Relaxed surfaces of Nb9Cr3S16 (P-3m1)

Miller indices refer to the conventional cell with roughly a = 6.7 Å, c = 12.6 Å. A slab's termination, or an adsorbate's site, needn't be the most stable one. Unless it was free, the lattice is the bulk crystal's, which may come from another functional.

A (0001) slab (6 Cr, 18 Nb and 32 S atoms, net moment 2.8 μB), relaxed in r2SCAN:
56
Lattice="6.7147 0 0 -0.002 11.6291 0 0 0 27.4117" pbc="T T F"
Nb 0.007 11.61 7.604
S 1.696 0.979 8.997
S 5.029 0.985 8.983
S 0.008 3.886 9.026
S 3.365 3.902 9.02
S 1.699 6.761 9.009
S 5.034 6.763 9.012
S 0.009 9.651 8.991
S 3.364 9.672 8.998
Nb 1.696 8.687 10.545
Nb 5.036 8.693 10.547
Nb 3.369 11.603 10.543
Nb 1.704 2.918 10.558
Nb 5.029 2.918 10.554
Nb 0.011 5.841 10.559
Nb 3.366 5.815 10.593
Nb 0.003 11.615 10.618
S 1.692 0.957 12.149
S 5.041 0.963 12.153
S 0.005 3.876 12.154
S 3.371 3.888 12.178
S 1.699 6.774 12.178
S 5.037 6.774 12.174
S 0.012 9.678 12.15
S 3.362 9.686 12.151
Cr 1.74 2.872 13.706
Cr 5.097 2.872 13.706
Cr 0.056 5.785 13.707
Cr 1.739 8.686 13.706
Cr 5.096 8.686 13.706
Cr 3.421 11.588 13.705
S 0.109 1.856 15.234
S 1.778 10.599 15.233
S 5.155 10.599 15.237
S 3.474 1.867 15.257
S 1.788 4.787 15.263
S 5.153 4.78 15.259
S 0.115 7.687 15.261
S 3.465 7.694 15.262
Nb 3.474 5.758 16.794
Nb 0.111 11.557 16.819
Nb 1.776 2.826 16.854
Nb 5.165 2.826 16.858
Nb 0.109 5.77 16.869
Nb 1.782 8.686 16.867
Nb 5.155 8.68 16.865
Nb 3.466 11.532 16.853
S 0.114 1.842 18.392
S 3.471 1.857 18.385
S 1.783 4.764 18.414
S 5.165 4.758 18.429
S 0.113 7.701 18.414
S 3.469 7.722 18.42
S 1.778 10.612 18.403
S 5.158 10.609 18.4
Nb 3.47 5.763 19.807

A (0001) slab (3 Cr, 9 Nb and 16 S atoms, net moment 0.8 μB), relaxed in r2SCAN with the first 15 atoms held:
28
Lattice="6.7137 0 0 -3.3569 5.8154 0 0 0 25.8124" pbc="T T F"
Nb -1.672 2.915 10.533
Nb 1.672 2.915 10.533
Nb 0 5.806 10.538
Nb 0 0.003 10.591
S 1.675 0.974 12.147
S 5.039 0.974 12.147
S 0 3.875 12.142
S 3.357 3.882 12.147
Cr 3.357 0.071 13.706
Cr -1.678 2.979 13.706
Cr 1.678 2.979 13.706
S 0 2.076 15.265
S 3.357 2.083 15.27
S -1.682 4.983 15.265
S 1.682 4.983 15.265
Nb 0 0 7.544
S 1.692 0.977 8.967
S 5.021 0.977 8.967
S 0 3.876 8.985
S 3.357 3.857 8.959
Nb 0 0.144 16.835
Nb 3.357 0.108 16.871
Nb -1.65 3.062 16.873
Nb 1.65 3.062 16.873
S 0 2.07 18.407
S 3.357 2.079 18.377
S -1.685 4.992 18.404
S 1.685 4.992 18.404

A (10-13) slab (12 Cr, 36 Nb and 64 S atoms, net moment 8.2 μB), relaxed in r2SCAN with the first 41 atoms held:
112
Lattice="6.7147 0 0 -3.2314 21.5944 0 0 0 28.2224" pbc="T T F"
Nb 0.127 14.009 11.634
Nb 3.484 14.036 11.686
S 0.122 16.513 11.812
S 3.488 16.517 11.815
S 0.123 4.939 12.325
S 3.48 4.938 12.327
Nb 0.123 7.446 12.492
Cr -1.493 18.244 12.492
Cr 1.865 18.244 12.492
S 0.123 9.954 12.659
S 3.481 9.955 12.656
S 0.242 19.971 13.168
S 3.607 19.974 13.172
Nb 0.119 0.884 13.349
Nb 3.477 0.857 13.298
Nb -1.563 11.642 13.347
Nb 1.812 11.641 13.342
S -1.552 14.163 13.513
S 1.806 14.161 13.514
S 1.803 2.579 14.027
S 5.156 2.58 14.03
Cr 0.185 15.886 14.192
S 1.799 7.598 14.357
S 5.161 7.597 14.355
S -1.436 17.61 14.87
S 1.923 17.608 14.872
Nb 3.483 9.293 15.036
Nb -1.441 20.13 15.043
Nb 1.934 20.129 15.038
Nb 0.125 9.32 15.087
S 0.129 11.801 15.217
S 3.479 11.797 15.213
S 0.122 0.222 15.729
S 3.479 0.223 15.726
Nb 3.479 2.73 15.893
Cr -1.494 13.528 15.893
Cr 1.864 13.528 15.893
S 0.122 5.239 16.057
S 3.479 5.238 16.06
S 0.248 15.258 16.573
S 3.598 15.255 16.57
S 0.103 8.706 6.853
Cr 3.433 3.908 7.499
S -1.506 17.332 7.553
S 1.813 17.332 7.556
S 1.782 5.571 7.976
S 5.136 5.573 7.998
S 0.181 21.356 8.157
Nb 1.752 7.936 8.367
Nb 5.179 7.94 8.381
S -3.156 21.354 8.362
S 3.462 9.735 8.489
Nb 3.516 18.814 8.509
Nb 0.155 18.894 8.521
Cr 5.053 1.27 8.988
Cr 1.804 1.255 9.066
S 3.486 14.686 9.228
S 0.133 14.753 9.243
Nb 3.486 12.121 9.255
S 3.47 3.048 9.719
S 0.11 3.07 9.681
Nb 0.118 5.597 9.873
Nb 3.463 5.616 9.943
Nb -1.547 16.449 9.916
Nb 1.817 16.451 9.918
S -1.501 18.985 10.252
S 1.82 18.999 10.251
S 1.793 7.343 10.667
S 5.15 7.325 10.681
Cr 3.58 20.73 10.768
S -1.548 12.314 10.957
S 1.798 12.311 10.953
S 1.811 0.744 11.488
S 5.151 0.747 11.48
Nb 1.805 3.25 11.622
Nb 5.148 3.251 11.623
Nb 3.602 17.726 16.717
Nb 1.787 6.922 16.767
Nb 5.183 6.921 16.77
Nb 0.243 17.737 16.776
S 1.789 9.43 16.895
S 5.165 9.422 16.901
S 1.918 19.449 17.435
S -1.426 19.452 17.438
Cr 3.507 11.028 17.613
S 1.799 2.823 17.684
S 5.166 2.824 17.681
S -1.447 12.767 18.128
S 1.874 12.778 18.128
Nb 0.128 4.548 18.463
Nb 3.484 4.542 18.509
Nb -1.447 15.313 18.47
Nb 1.919 15.314 18.472
S 0.144 7.081 18.699
S 3.496 7.086 18.696
Nb 3.6 19.668 19.136
S 0.238 17.001 19.16
S 3.598 17.085 19.169
Cr 1.803 8.909 19.31
Cr 5.271 8.879 19.37
S 0.124 0.475 19.885
Nb 0.218 12.859 19.857
Nb 3.572 12.944 19.871
Nb 1.899 2.245 19.976
Nb 5.067 2.248 19.973
S 3.545 10.4 19.993
S 0.19 10.406 20.207
S 1.779 4.571 20.362
S 5.192 4.576 20.36
S -1.439 14.42 20.827
S 1.88 14.42 20.83
S 3.485 1.368 21.49
